Relaxed point defects in TbMnO3 (Pnma)

Each is one defect in a periodic cell, named by the atoms that it adds and removes. Nearby atoms may have rearranged, and its site needn't be the most stable one. Unless it was free, the lattice is the bulk crystal's, which may come from another functional.

One interstitial O atom (Mn12O37Tb12, net moment 48 μB), relaxed in r2SCAN+U with the lattice free:
61
Lattice="0.0223 -7.4399 0.0018 -5.8813 0.0188 -5.2916 0.0754 -14.876 -15.9051" pbc="T T T"
O -5.464 -16.748 -20.694
Tb -5.283 -12.954 -18.654
O -3.036 -20.476 -18.026
O -4.73 -18.251 -17.469
O -4.718 -15.324 -17.432
O -1.824 -18.235 -16.982
O -1.817 -15.28 -16.954
Tb -3.343 -16.747 -16.003
Mn -5.794 -14.891 -15.911
Tb -2.449 -12.952 -15.879
Mn -5.807 -11.172 -15.9
O -5.584 -16.752 -15.324
O -3.96 -14.467 -14.795
O -3.908 -11.554 -14.83
O -0.823 -18.867 -14.328
O -0.473 -14.828 -14.272
O -1.484 -13.871 -13.965
O -2.627 -16.754 -13.862
Tb -5.374 -13 -13.352
Mn -3.024 -14.901 -13.181
Mn -2.927 -11.148 -13.226
Tb -0.4 -16.857 -13.149
O -3.263 -12.923 -12.554
O -4.83 -10.709 -12.174
O -4.812 -7.843 -12.179
O -1.904 -15.281 -11.675
O -1.848 -10.762 -11.677
O -0.132 -13.044 -11.216
Tb -3.371 -9.317 -10.681
Mn -5.815 -11.151 -10.606
Mn -5.815 -7.43 -10.591
Tb -2.378 -13.03 -10.525
O -5.606 -9.295 -10.002
O -3.898 -11.569 -9.531
O -3.906 -7.043 -9.537
O -0.959 -14.515 -9.052
O -0.968 -11.564 -9.05
O -2.672 -9.316 -8.545
Mn -2.876 -11.175 -7.962
Mn -2.871 -7.442 -7.978
Tb -5.332 -5.573 -8.044
Tb -0.446 -9.307 -7.883
O -3.103 -5.59 -7.365
O -4.783 -7.828 -6.973
O -4.825 -3.364 -6.918
O -1.841 -10.777 -6.397
O -1.841 -7.848 -6.411
O -0.176 -5.593 -5.896
Tb -3.309 -9.317 -5.398
Mn -5.74 -7.484 -5.417
Mn -5.812 -3.714 -5.316
Tb -2.38 -5.601 -5.213
O -3.819 -7.098 -4.28
O -3.891 -4.122 -4.25
O -0.954 -7.06 -3.729
O -0.97 -4.131 -3.734
O -2.659 -1.884 -3.245
Mn -2.883 -7.469 -2.658
Mn -2.88 -3.735 -2.677
Tb -0.422 -9.344 -2.581
O -0.199 -5.628 -0.549
